Relaxed structures: F-43m AlSb(110) on Pca21 HfO2(110)

4 cells of AlSb(110) on 3 of HfO2(110), with [1-10] along [1-11]; the film is strained by +1.7% and +0.1% in the plane and −0.4% along its normal. The learned potential PET-MAD placed the film on the substrate, for up to three pairs of terminations. DFT then relaxed up to 6 Å on each side of the interface, with the rest of the substrate held and the rest of the film rigid, and the same atoms of each slab alone.

The interface (44 Al, 60 Hf, 120 O and 44 Sb atoms), relaxed in r2SCAN+rVV10:
268
Lattice="5.0371 7.2403 0 -10.0742 7.2403 0 0 0 53.76" pbc="T T F"
O -3.823 3.314 6.639
O 1.214 3.314 6.639
O -3.823 10.554 6.639
O -6.673 7.713 6.671
O -1.636 7.713 6.671
O 3.401 7.713 6.671
O -1.217 3.242 6.815
O -6.254 10.482 6.815
O -1.217 10.482 6.815
Hf -0.059 1.577 7.116
Hf -5.005 4.904 7.082
Hf 0.032 4.904 7.082
Hf -5.096 8.818 7.116
Hf -0.059 8.818 7.116
Hf -5.005 12.144 7.082
O -9.226 6.813 7.162
O -4.189 6.813 7.162
O 0.848 6.813 7.162
O -6.809 5.319 7.974
O -1.772 5.319 7.974
O 3.265 5.319 7.974
Hf -2.51 3.36 8.392
Hf -7.533 7.155 8.415
Hf -2.496 7.155 8.415
Hf 2.541 7.156 8.415
Hf -7.547 10.6 8.392
Hf -2.51 10.6 8.392
O -8.802 8.915 8.741
O -3.765 8.915 8.741
O 1.272 8.915 8.741
O -1.222 1.631 8.85
O -4.286 4.509 8.842
O 0.751 4.509 8.842
O -6.259 8.872 8.85
O -1.222 8.872 8.85
O -4.286 11.749 8.842
O -8.816 6.786 10.216
O -3.778 6.786 10.216
O 1.259 6.786 10.216
O -1.814 3.944 10.263
O -6.851 11.184 10.263
O -1.814 11.184 10.263
O -6.296 6.699 10.357
O -1.259 6.699 10.357
O 3.778 6.699 10.357
Hf 0.021 1.244 10.528
Hf -5.016 8.484 10.528
Hf 0.021 8.484 10.528
Hf -5.059 5.037 10.675
Hf -0.022 5.037 10.675
Hf -5.059 12.277 10.675
O 0.703 3.073 11.124
O -4.334 10.313 11.124
O 0.703 10.313 11.124
O -1.824 1.577 11.569
O -6.862 8.817 11.569
O -1.824 8.817 11.569
Hf -7.553 6.875 12.075
Hf -2.515 6.875 12.075
Hf 2.522 6.875 12.075
Hf -2.515 3.377 12.203
Hf -7.553 10.617 12.203
Hf -2.515 10.617 12.203
O -3.776 5.201 12.348
O 1.261 5.201 12.348
O -3.776 12.441 12.348
O -9.38 7.927 12.423
O -4.343 7.928 12.423
O 0.694 7.928 12.423
O -6.295 5.086 12.458
O -1.258 5.086 12.458
O -6.295 12.326 12.458
O -3.776 3.036 13.864
O 1.261 3.036 13.864
O -6.862 7.435 13.899
O -1.824 7.435 13.899
O 3.213 7.435 13.899
O -3.776 10.276 13.864
O -1.258 2.921 13.974
O -6.295 10.162 13.974
O -1.258 10.162 13.974
Hf -5.034 4.745 14.12
Hf 0.003 4.745 14.12
Hf -5.034 11.985 14.12
Hf 0.003 1.247 14.247
Hf -5.034 8.488 14.247
Hf 0.003 8.488 14.247
O -4.343 6.545 14.753
O 0.694 6.545 14.753
O -4.343 13.785 14.753
O -6.862 5.05 15.186
O -1.824 5.05 15.186
O 3.213 5.05 15.186
Hf -2.515 3.107 15.692
Hf -7.553 10.348 15.692
Hf -2.515 10.348 15.692
Hf -7.553 6.85 15.82
Hf -2.515 6.85 15.82
Hf 2.522 6.85 15.82
O -4.343 4.16 16.04
O 0.694 4.16 16.04
O -8.813 8.674 15.965
O -3.776 8.674 15.965
O 1.261 8.674 15.965
O -4.343 11.401 16.04
O -1.258 1.319 16.076
O -6.295 8.559 16.076
O -1.258 8.559 16.076
O -1.824 3.668 17.516
O -8.813 6.509 17.481
O -3.776 6.509 17.481
O 1.261 6.509 17.481
O -6.862 10.908 17.516
O -1.824 10.908 17.516
O -6.295 6.394 17.591
O -1.258 6.394 17.591
O 3.779 6.394 17.591
Hf 0.003 0.978 17.737
Hf -5.034 8.218 17.737
Hf 0.003 8.218 17.737
Hf -5.034 4.721 17.864
Hf 0.003 4.721 17.864
Hf -5.034 11.961 17.864
O 0.692 2.764 18.355
O -4.341 10.023 18.369
O 0.69 10.016 18.354
O -6.867 8.509 18.78
O 3.183 8.509 18.783
O -1.783 8.537 18.864
Hf -7.567 6.557 19.272
Hf -2.512 6.559 19.314
Hf 2.497 6.599 19.318
Hf -2.519 3.105 19.401
Hf -7.526 10.322 19.411
Hf -2.568 10.297 19.453
O -3.786 12.169 19.537
O -3.804 4.925 19.576
O 1.281 4.887 19.556
O -9.378 7.596 19.641
O -1.257 4.787 19.686
O 0.697 7.641 19.743
O -4.288 7.719 19.674
O -6.294 12.073 19.708
O -6.315 4.703 19.776
O 1.324 2.646 21.022
O -1.232 2.589 21.05
O -3.775 2.823 21.113
O -6.852 7.118 21.083
O -6.269 9.917 21.148
O -1.823 6.995 21.152
O 3.361 7.102 21.166
O -3.788 10.213 21.159
Hf 0.079 0.974 21.444
Hf -5.111 4.389 21.446
Hf 0.073 4.396 21.41
Hf -5.122 11.778 21.385
Hf -4.985 8.289 21.527
O -1.263 9.793 21.529
Hf -0.103 8.03 21.638
O -4.495 6.233 21.937
O 0.86 6.159 21.988
O -4.225 13.453 22.036
O -1.656 4.68 22.521
O 3.225 4.767 22.544
Hf -2.489 2.795 22.722
O -1.759 12.024 22.696
O -3.442 8.353 22.84
Hf -7.408 6.703 22.928
Hf -7.561 10.085 22.914
Hf -2.728 6.354 23.004
Hf 2.551 6.704 22.982
O -8.753 8.291 23.14
O 1.361 8.379 23.066
Hf -2.709 10.185 23.082
O 0.715 3.656 23.161
O -6.245 8.318 23.227
O -1.14 1.339 23.322
O -3.958 4.051 23.44
O -1.033 7.389 23.57
O -4.529 10.973 23.564
Al 0.221 1.339 24.575
Al -5.394 11.145 25.16
Al -4.117 4.071 25.256
Al -1.14 7.545 25.348
Sb 4.011 6.407 25.501
Sb -1.374 10.133 25.629
Sb -3.681 6.604 25.654
Sb -7.888 9.859 25.933
Sb -2.318 2.916 27.085
Sb -7.479 6.566 27.189
Al 0.261 3.858 27.317
Sb 0.236 6.527 27.37
Al 2.716 7.481 27.527
Sb -4.744 10.157 27.564
Al -5.044 7.495 27.697
Al -2.332 11.221 27.825
Al -3.487 3.8 29.494
Al -8.578 7.432 29.497
Sb 1.361 2.9 29.588
Sb 3.997 6.553 29.65
Al -1.067 7.42 29.568
Al -6.206 11.104 29.604
Sb -3.572 6.489 29.651
Sb -0.934 10.091 29.722
Sb -2.329 2.915 31.762
Al 0.184 3.837 31.762
Sb -7.367 6.535 31.762
Sb 0.189 6.535 31.762
Al -4.853 7.458 31.762
Al 2.703 7.458 31.762
Sb -4.848 10.155 31.762
Al -2.335 11.078 31.762
Sb 1.448 2.915 33.933
Al -3.594 3.837 33.933
Sb -3.589 6.535 33.933
Sb 3.967 6.535 33.933
Al -8.631 7.458 33.933
Al -1.075 7.458 33.933
Sb -1.07 10.155 33.933
Al -6.112 11.078 33.933
Sb -2.329 2.915 36.103
Al 0.184 3.837 36.103
Sb -7.367 6.535 36.103
Sb 0.189 6.535 36.103
Al -4.853 7.458 36.103
Al 2.703 7.458 36.103
Sb -4.848 10.155 36.103
Al -2.335 11.078 36.103
Sb 1.448 2.915 38.274
Al -3.594 3.837 38.274
Sb -3.589 6.535 38.274
Sb 3.967 6.535 38.274
Al -8.631 7.458 38.274
Al -1.075 7.458 38.274
Sb -1.07 10.155 38.274
Al -6.112 11.078 38.274
Sb -2.329 2.915 40.445
Al 0.184 3.837 40.445
Sb -7.367 6.535 40.445
Sb 0.189 6.535 40.445
Al -4.853 7.458 40.445
Al 2.703 7.458 40.445
Sb -4.848 10.155 40.445
Al -2.335 11.078 40.445
Sb 1.429 2.928 42.631
Al -3.604 3.848 42.598
Sb -3.608 6.548 42.631
Sb 3.948 6.548 42.631
Al -8.641 7.468 42.598
Al -1.085 7.468 42.598
Sb -1.089 10.168 42.631
Al -6.122 11.088 42.598
Sb -2.306 2.902 44.75
Sb -7.343 6.522 44.75
Sb 0.213 6.522 44.75
Sb -4.824 10.142 44.75
Al 0.211 3.824 44.869
Al -4.826 7.444 44.869
Al 2.73 7.444 44.869
Al -2.307 11.065 44.869
Al -3.975 4.113 46.394
Al -9.013 7.734 46.394
Al -1.457 7.734 46.394
Al -6.494 11.354 46.394
Sb 1.299 3.019 47.177
Sb -3.738 6.639 47.177
Sb 3.818 6.639 47.177
Sb -1.219 10.259 47.177

The strained slab of F-43m AlSb(110) alone (44 Al and 44 Sb atoms), relaxed in r2SCAN+rVV10:
88
Lattice="5.0371 7.2403 0 -10.0742 7.2403 0 0 0 35.84" pbc="T T F"
Sb 1.024 3.15 6.832
Sb -4.013 6.77 6.832
Sb 3.542 6.77 6.832
Sb -1.495 10.391 6.832
Al -4.245 4.239 7.618
Al -9.282 7.859 7.618
Al -1.726 7.859 7.618
Al -6.763 11.479 7.618
Al -0.054 3.953 9.155
Al -5.091 7.573 9.155
Al 2.464 7.573 9.155
Al -2.573 11.194 9.155
Sb -2.575 3.032 9.265
Sb -7.612 6.653 9.265
Sb -0.056 6.652 9.265
Sb -5.093 10.272 9.265
Sb 1.165 3.062 11.389
Al -3.867 3.981 11.427
Sb -3.872 6.682 11.389
Sb 3.684 6.682 11.389
Al -8.904 7.601 11.427
Al -1.348 7.601 11.427
Sb -1.353 10.302 11.389
Al -6.385 11.221 11.427
Sb -2.597 3.049 13.577
Al -0.084 3.971 13.577
Sb -7.634 6.669 13.577
Sb -0.078 6.669 13.577
Al -5.121 7.592 13.577
Al 2.435 7.592 13.577
Sb -5.116 10.289 13.577
Al -2.602 11.212 13.577
Sb 1.181 3.049 15.748
Al -3.861 3.971 15.748
Sb -3.856 6.669 15.748
Sb 3.699 6.669 15.748
Al -8.898 7.592 15.748
Al -1.343 7.592 15.748
Sb -1.338 10.289 15.748
Al -6.38 11.212 15.748
Sb -2.597 3.049 17.919
Al -0.084 3.971 17.919
Sb -7.634 6.669 17.919
Sb -0.078 6.669 17.919
Al -5.121 7.592 17.919
Al 2.435 7.592 17.919
Sb -5.116 10.289 17.919
Al -2.602 11.212 17.919
Sb 1.181 3.049 20.089
Al -3.861 3.971 20.089
Sb -3.856 6.669 20.089
Sb 3.699 6.669 20.089
Al -8.898 7.592 20.089
Al -1.343 7.592 20.089
Sb -1.338 10.289 20.089
Al -6.38 11.212 20.089
Sb -2.597 3.049 22.26
Al -0.084 3.971 22.26
Sb -7.634 6.669 22.26
Sb -0.078 6.669 22.26
Al -5.121 7.592 22.26
Al 2.435 7.592 22.26
Sb -5.116 10.289 22.26
Al -2.602 11.212 22.26
Sb 1.161 3.062 24.447
Al -3.871 3.982 24.413
Sb -3.875 6.682 24.447
Sb 3.68 6.682 24.447
Al -8.908 7.602 24.413
Al -1.353 7.602 24.413
Sb -1.357 10.302 24.447
Al -6.39 11.222 24.413
Sb -2.573 3.036 26.565
Sb -7.61 6.656 26.565
Sb -0.055 6.656 26.565
Sb -5.092 10.276 26.565
Al -0.056 3.958 26.684
Al -5.093 7.578 26.684
Al 2.462 7.578 26.684
Al -2.575 11.198 26.684
Al -4.243 4.247 28.209
Al -9.28 7.867 28.209
Al -1.724 7.867 28.209
Al -6.761 11.488 28.209
Sb 1.032 3.152 28.992
Sb -4.005 6.773 28.992
Sb 3.551 6.773 28.992
Sb -1.487 10.393 28.992

The interface (44 Al, 60 Hf, 120 O and 44 Sb atoms), relaxed in r2SCAN+rVV10:
268
Lattice="5.0371 7.2403 0 -10.0742 7.2403 0 0 0 56" pbc="T T F"
O -7.279 5.448 7.124
O -2.242 5.448 7.124
O 2.795 5.448 7.124
Hf -2.696 3.586 7.89
Hf 2.341 3.586 7.89
Hf -2.696 10.826 7.89
O -1.235 1.599 8.008
O -6.272 8.839 8.008
O -1.235 8.839 8.008
O -8.729 8.886 8.011
O -3.692 8.886 8.011
O 1.345 8.886 8.011
Hf -7.48 7.216 8.057
Hf -2.443 7.216 8.057
Hf 2.594 7.216 8.057
O -4.464 4.338 8.169
O 0.573 4.338 8.169
O -4.464 11.579 8.169
O -8.838 6.777 9.511
O -3.801 6.777 9.511
O 1.236 6.777 9.511
Hf 0.006 1.331 9.633
O -1.897 4.017 9.595
Hf -5.031 8.572 9.633
Hf 0.006 8.572 9.633
O -6.934 11.258 9.595
O -1.897 11.258 9.595
O -6.289 6.713 9.665
O -1.252 6.713 9.665
O 3.785 6.713 9.665
Hf -5.033 5.002 9.951
Hf 0.004 5.002 9.951
Hf -5.033 12.242 9.951
O 0.665 3.06 10.472
O -4.372 10.3 10.472
O 0.665 10.3 10.472
O -1.849 1.602 10.827
O -6.886 8.843 10.827
O -1.849 8.843 10.827
Hf -7.582 6.926 11.409
Hf -2.545 6.926 11.409
Hf 2.492 6.926 11.409
Hf -2.531 3.368 11.54
Hf -7.568 10.608 11.54
Hf -2.531 10.608 11.54
O -3.771 5.207 11.663
O 1.266 5.207 11.663
O -9.385 7.936 11.716
O -4.348 7.936 11.716
O 0.689 7.936 11.716
O -3.771 12.447 11.663
O -6.296 5.075 11.765
O -1.259 5.075 11.765
O -6.296 12.315 11.765
O -3.776 3.036 13.178
O 1.261 3.036 13.178
O -6.862 7.435 13.213
O -1.824 7.435 13.213
O 3.213 7.435 13.213
O -3.776 10.276 13.178
O -1.258 2.921 13.288
O -6.295 10.162 13.288
O -1.258 10.162 13.288
Hf -5.034 4.745 13.434
Hf 0.003 4.745 13.434
Hf -5.034 11.985 13.434
Hf 0.003 1.247 13.561
Hf -5.034 8.488 13.561
Hf 0.003 8.488 13.561
O -4.343 6.545 14.068
O 0.694 6.545 14.068
O -4.343 13.785 14.068
O -6.862 5.05 14.5
O -1.824 5.05 14.5
O 3.213 5.05 14.5
Hf -2.515 3.107 15.006
Hf -7.553 10.348 15.006
Hf -2.515 10.348 15.006
Hf -7.553 6.85 15.134
Hf -2.515 6.85 15.134
Hf 2.522 6.85 15.134
O -8.813 8.674 15.279
O -3.776 8.674 15.279
O 1.261 8.674 15.279
O -1.258 1.319 15.39
O -4.343 4.16 15.354
O 0.694 4.16 15.354
O -6.295 8.559 15.39
O -1.258 8.559 15.39
O -4.343 11.401 15.354
O -1.824 3.668 16.83
O -8.813 6.509 16.795
O -3.776 6.509 16.795
O 1.261 6.509 16.795
O -6.862 10.908 16.83
O -1.824 10.908 16.83
O -6.295 6.394 16.905
O -1.258 6.394 16.905
O 3.779 6.394 16.905
Hf 0.003 0.978 17.051
Hf -5.034 8.218 17.051
Hf 0.003 8.218 17.051
Hf -5.034 4.721 17.179
Hf 0.003 4.721 17.179
Hf -5.034 11.961 17.179
O 0.694 2.778 17.685
O -4.343 10.018 17.685
O 0.694 10.018 17.685
O -6.862 8.524 18.117
O -1.824 8.524 18.117
O 3.213 8.524 18.117
Hf -7.553 6.581 18.623
Hf -2.515 6.581 18.623
Hf 2.522 6.581 18.623
Hf -2.515 3.083 18.751
Hf -7.553 10.323 18.751
Hf -2.515 10.323 18.751
O -3.776 4.907 18.897
O 1.261 4.907 18.897
O -3.776 12.147 18.897
O -6.295 4.792 19.007
O -1.258 4.792 19.007
O -9.38 7.634 18.972
O -4.343 7.634 18.972
O 0.694 7.634 18.972
O -6.295 12.032 19.007
O 1.188 9.946 20.257
O 1.246 2.795 20.414
O -1.808 7.062 20.435
O 3.195 7.114 20.43
O -3.775 9.982 20.448
O -6.857 7.05 20.471
Hf -4.945 4.445 20.62
O -6.295 9.835 20.621
O -1.295 9.997 20.588
Hf -5.01 11.666 20.643
O -1.301 2.734 20.695
Hf 0.033 4.449 20.676
Hf 0.016 8.236 20.734
Hf -0.074 0.994 20.775
Hf -5.042 8.121 20.834
O -4.245 6.278 21.192
O 0.689 6.275 21.227
O -4.347 13.527 21.215
O -6.615 12.014 21.851
O -3.975 4.014 22.348
O -6.437 4.813 22.319
O -1.471 4.814 22.291
Hf -2.443 10.029 22.341
Hf 2.402 6.447 22.429
Hf -7.733 6.454 22.374
Hf -2.555 6.655 22.434
O 1.259 8.413 22.416
Hf -7.465 10.067 22.364
O -1.239 8.273 22.452
O -8.851 8.496 22.49
O 3.693 8.109 22.587
O -3.804 8.45 22.565
O -3.973 11.385 22.635
Hf -2.392 2.75 22.674
O 1.109 4.189 22.67
O -6.329 7.93 22.79
O -3.963 6.131 23.86
O -0.848 2.896 23.984
Hf -0.304 4.92 24.048
O -6.353 10.378 23.979
Hf -5 4.311 24.063
O 3.738 6.214 24.136
O -8.791 6.407 24.094
O 1.102 6.449 24.071
Hf 0.007 8.249 24.134
O -1.351 10.066 24.102
Hf -0.103 0.725 24.216
O -1.387 6.611 24.205
Hf -5.143 11.93 24.227
O -3.739 2.743 24.438
Hf -5.119 7.632 24.453
O -5.941 5.754 25.269
O -3.866 8.715 25.413
O -0.62 1.018 26.005
Sb -1.631 4.439 26.816
Al -6.799 5.843 26.844
Sb -7.007 8.488 26.807
Sb 0.827 8.15 27.033
Al -4.353 9.211 27.023
Sb -4.172 11.859 26.971
Al -1.621 1.757 27.191
Al 0.558 5.625 27.661
Sb -5.428 4.674 28.938
Al -2.869 5.526 29.015
Sb -2.933 8.209 29.066
Al -0.451 9.214 29.095
Al -7.966 9.085 29.194
Al -5.369 12.775 29.174
Sb 2.234 4.518 29.294
Sb -0.382 0.943 29.35
Al -6.619 5.494 31.244
Sb -1.662 4.624 31.263
Sb -6.645 8.184 31.323
Sb 0.83 8.265 31.279
Al -4.138 9.105 31.287
Sb -4.104 11.8 31.314
Al -1.695 1.934 31.391
Al 0.854 5.562 31.351
Sb -0.371 0.977 33.475
Sb -5.408 4.597 33.475
Sb 2.147 4.597 33.475
Al -2.895 5.519 33.475
Sb -2.89 8.217 33.475
Al -7.932 9.14 33.475
Al -0.376 9.14 33.475
Al -5.414 12.76 33.475
Al -1.636 1.899 35.646
Sb -1.631 4.597 35.646
Al -6.673 5.519 35.646
Al 0.883 5.519 35.646
Sb -6.668 8.217 35.646
Sb 0.888 8.217 35.646
Al -4.154 9.14 35.646
Sb -4.149 11.837 35.646
Sb -0.371 0.977 37.817
Sb -5.408 4.597 37.817
Sb 2.147 4.597 37.817
Al -2.895 5.519 37.817
Sb -2.89 8.217 37.817
Al -7.932 9.14 37.817
Al -0.376 9.14 37.817
Al -5.414 12.76 37.817
Al -1.636 1.899 39.987
Sb -1.631 4.597 39.987
Al -6.673 5.519 39.987
Al 0.883 5.519 39.987
Sb -6.668 8.217 39.987
Sb 0.888 8.217 39.987
Al -4.154 9.14 39.987
Sb -4.149 11.837 39.987
Sb -0.371 0.977 42.158
Sb -5.408 4.597 42.158
Sb 2.147 4.597 42.158
Al -2.895 5.519 42.158
Sb -2.89 8.217 42.158
Al -7.932 9.14 42.158
Al -0.376 9.14 42.158
Al -5.414 12.76 42.158
Al -1.646 1.91 44.311
Sb -1.65 4.61 44.345
Al -6.683 5.53 44.311
Al 0.873 5.53 44.311
Sb -6.687 8.23 44.345
Sb 0.869 8.23 44.345
Al -4.164 9.15 44.311
Sb -4.168 11.85 44.345
Sb -0.347 0.964 46.464
Sb -5.385 4.584 46.464
Sb 2.171 4.584 46.464
Sb -2.866 8.204 46.464
Al -2.868 5.506 46.582
Al -7.905 9.126 46.582
Al -0.349 9.126 46.582
Al -5.386 12.746 46.582
Al -2.017 2.175 48.107
Al -7.054 5.795 48.107
Al 0.501 5.795 48.107
Al -4.536 9.415 48.107
Sb -1.78 4.7 48.891
Sb -6.817 8.321 48.891
Sb 0.739 8.321 48.891
Sb -4.298 11.941 48.891
